Relaxed structures from a DFT study of an O vacancy near the interface of amorphous HfO2 on amorphous InGaZn4O7

They can include metastable forms and reference structures, such as a clean host or a free molecule. Learned potentials proposed many of the starting structures, and made any amorphous part.

A reaction's end (Ga11H2Hf40In11O156Zn44, charge +2), relaxed in HSE06:
264
Lattice="11 0 0 0 11 0 0 0 26.5684" pbc="T T T"
H 3.816 9.083 0.167
H 4.397 8.726 0.521
O 3.048 6.704 0.626
O 0.031 7.163 0.596
In 1.422 2.542 0.843
O 6.508 8.877 0.931
O 9.648 9.475 0.883
Zn 0.117 10.782 1.018
Zn 7.306 7.062 1.139
O 6.133 5.503 1.306
O 1.44 4.53 1.427
O 5.129 10.949 1.45
Zn 5.896 1.762 1.47
O 1.839 9.914 1.474
In 7.888 10.386 1.609
Zn 2.534 8.223 1.877
O 10.832 1.586 1.983
Zn 4.405 6.003 1.977
Zn 3.286 0.07 2.12
Zn 10.128 7.893 2.21
O 7.785 1.356 2.255
O 2.59 1.849 2.449
O 5.355 3.215 2.56
O 8.851 4.078 2.695
Zn 6.876 4.349 2.718
Zn 5.437 9.167 2.693
Ga 9.251 2.314 2.752
O 8.393 7.229 2.775
O 4.173 7.772 2.89
Zn 1.436 5.147 3.214
O 3.437 5.387 3.592
O 0.091 6.489 3.648
O 7.015 9.94 3.593
Zn 0.947 1.829 3.696
In 3.703 3.195 3.721
O 10.238 9.15 3.922
O 3.999 10.514 3.953
In 8.994 5.693 4.126
Zn 5.759 0.252 4.439
O 1.689 3.514 4.399
O 9.942 1.845 4.48
O 2.151 8.338 4.471
O 7.049 4.877 4.622
Zn 8.215 8.743 4.563
Ga 3.555 6.949 4.692
Zn 10.148 10.924 4.736
Ga 0.374 7.926 4.781
O 4.992 2.07 5.027
O 1.279 0.289 5.063
Ga 2.725 10.002 5.132
Zn 6.354 3.359 5.517
O 8.271 7.178 5.673
O 5.032 7.383 5.689
O 10.024 4.948 5.843
Zn 1.022 4.673 5.887
Zn 9.556 3.044 6.087
Zn 6.5 6.143 6.1
O 8.85 10.357 6.074
O 2.389 6.089 6.173
O 5.972 10.835 6.394
Ga 1.185 1.339 6.624
O 0.094 7.924 6.581
O 7.76 2.392 6.699
Zn 4.67 1.332 6.785
Zn 5.281 8.945 6.831
Ga 7.662 0.488 6.928
O 0.472 2.991 6.898
O 5.33 4.499 6.889
O 3.238 9.472 6.851
In 9.442 6.557 7.326
O 2.846 1.103 7.367
Zn 10.179 9.566 7.364
Zn 3.691 5.322 7.482
Zn 1.98 7.695 7.567
O 0.051 0.327 7.662
O 7.6 5.542 7.978
O 6.251 8.337 8.416
O 5.218 2.046 8.516
In 6.541 3.699 8.452
Ga 2.663 10.473 8.47
O 7.677 0.26 8.732
Zn 0.623 3.896 8.7
O 10.681 5.591 8.714
O 9.349 8.398 8.724
O 3.451 6.903 8.754
O 1.416 9.146 8.833
O 2.585 4.177 8.9
Zn 3.3 2.388 9.213
Ga 0.234 0.944 9.404
Zn 5.739 0.532 9.591
In 6.742 6.511 9.609
O 4.174 10.259 9.61
Zn 4.552 8.319 9.672
O 2.037 0.823 9.789
O 10.666 2.61 9.791
In 7.678 9.369 9.819
O 5.34 4.961 10.041
In 10.872 8.963 10.254
O 10.096 10.914 10.349
Zn 8.26 1.387 10.409
O 7.352 3.158 10.404
In 3.282 5.576 10.418
Ga 10.291 5.951 10.449
O 8.449 6.135 10.857
O 6.225 8.063 10.921
O 4.039 2.162 11.049
O 0.52 7.174 11.035
O 6.911 0.039 11.08
Zn 5.553 3.4 11.367
In 3.332 0.057 11.531
O 8.973 8.907 11.481
Zn 8.453 4.295 11.612
O 3.733 7.352 11.563
Zn 10.767 2.652 11.746
O 10.476 4.593 11.698
O 1.584 9.945 11.963
Zn 2.024 8.078 12.097
O 2.424 4.757 12.157
Zn 9.462 10.665 12.224
O 9.089 1.637 12.277
Zn 2.746 2.751 12.417
Zn 8.278 7.422 12.505
Ga 5.17 8.041 12.565
O 4.737 9.839 12.604
Zn 6.408 10.842 12.932
O 1.024 1.928 12.982
Zn 0.602 5.501 13.054
O 5.157 4.031 13.2
O 6.517 7.044 13.399
O 3.721 1.017 13.455
O 8.212 4.143 13.541
O 1.445 7.191 13.714
Zn 1.06 10.923 13.702
O 6.565 1.651 13.802
Ga 8.287 2.315 13.842
Zn 3.505 5.025 13.804
Zn 6.523 5.118 13.947
O 9.543 6.715 13.866
O 10.21 10.021 13.879
Zn 10.758 8.162 14.274
O 7.167 9.606 14.269
O 2.943 3.212 14.451
O 10.955 4.342 14.637
O 4.495 8.173 14.625
Zn 4.076 10.311 14.571
Hf 4.821 2.252 14.686
O 2.209 9.784 14.92
Hf 1.106 2.726 14.998
O 9.325 1.578 15.167
Hf 9.294 5.313 15.331
Hf 2.569 7.757 15.393
Hf 8.739 10.357 15.353
O 3.061 5.793 15.52
Hf 6.505 7.867 15.486
O 0.956 0.888 15.605
O 7.273 5.929 15.597
O 4.776 0.703 16.007
O 5.077 3.799 16.056
O 0.624 7.998 16.114
O 8.457 8.384 16.107
O 8.212 3.812 16.226
O 7.545 0.499 16.529
O 10.223 10.046 16.635
O 1.809 3.331 16.832
Hf 1.298 10.297 16.857
O 5.396 6.582 17.012
O 5.839 9.12 16.953
O 9.832 6.064 17.135
Hf 8.755 2.104 17.18
Hf 3.377 4.628 17.17
O 2.899 8.743 17.189
Hf 6.599 4.742 17.352
Hf 10.066 8.077 17.421
Hf 5.855 0.072 17.634
O 1.931 0.707 18.084
O 10.248 3.534 18.066
Hf 4.482 7.93 18.172
O 10.143 1.062 18.301
O 7.247 2.85 18.291
O 3.01 6.228 18.387
Hf 0.906 2.314 18.516
O 4.903 4.266 18.519
O 0.318 9.387 18.633
O 7.687 5.795 18.743
O 8.759 8.642 18.943
O 4.74 9.875 18.945
O 7.489 0.253 18.991
O 5.09 1.486 19.196
O 2.333 3.796 19.225
Hf 9.55 5.105 19.184
O 0.337 6.861 19.416
Hf 9.361 10.611 19.539
O 5.663 7.461 19.859
Hf 4.201 3.221 20.091
Hf 1.883 5.677 20.102
Hf 7.209 1.992 20.228
Hf 7.677 7.702 20.337
O 8.636 3.621 20.378
Hf 1.042 8.735 20.361
O 0.612 1.992 20.531
O 2.382 10.288 20.539
Hf 4.329 10.958 20.517
O 2.75 7.574 20.684
O 8.958 1.109 20.831
O 10.928 4.66 20.755
O 8.972 6.385 20.956
O 10.854 10.31 21.048
O 5.913 3.364 21.128
O 3.319 1.646 21.164
O 3.599 4.985 21.195
O 8.339 9.509 21.303
O 6.167 0.514 21.371
Hf 9.98 2.708 21.576
Hf 4.713 7.407 21.669
Hf 1.57 0.688 21.8
O 4.706 9.469 21.909
O 10.919 7.961 22.115
O 1.406 5.935 22.35
O 6.687 8.039 22.272
Hf 10.26 5.846 22.43
O 5.798 5.877 22.613
Hf 6.604 10.125 22.645
O 7.906 2.522 22.718
Hf 9.902 9.843 22.86
O 10.86 1.137 22.957
O 1.802 3.302 23.027
Hf 6.576 4.052 22.97
O 1.593 9.72 22.975
Hf 3.035 4.721 23.144
O 10.325 3.911 23.213
O 3.551 7.142 23.323
O 8.308 5.496 23.48
Hf 1.534 7.716 23.46
O 8.311 10.885 23.545
O 4.666 3.459 23.64
O 2.38 0.985 23.754
O 8.775 8.316 23.888
Hf 7.118 7.038 24.124
O 5.795 0.461 24.207
Hf 0.583 2.477 24.471
O 0.034 6.735 24.554
Hf 7.83 1.515 24.651
Hf 4.038 1.888 24.835
O 5.624 8.603 24.808
O 10.842 9.601 24.758
Zn 9.183 4.142 24.914
O 2.593 5.651 24.935
O 7.228 3.554 24.976
Hf 1.843 10.442 24.954
O 9.591 2.1 25.138
O 5.595 5.973 25.229
O 2.368 8.475 25.213
Hf 4.011 7.153 25.364
O 2.448 2.853 25.624
Hf 9.846 8.086 25.693
O 3.697 10.972 25.723
O 0.059 4.116 25.756
O 0.842 0.865 26.045
O 8.181 6.989 25.959
Hf 5.626 10.279 26.029
O 7.366 0.265 26.27
O 5.206 2.459 26.325
Zn 5.932 4.31 26.281
Hf 1.15 5.687 26.385
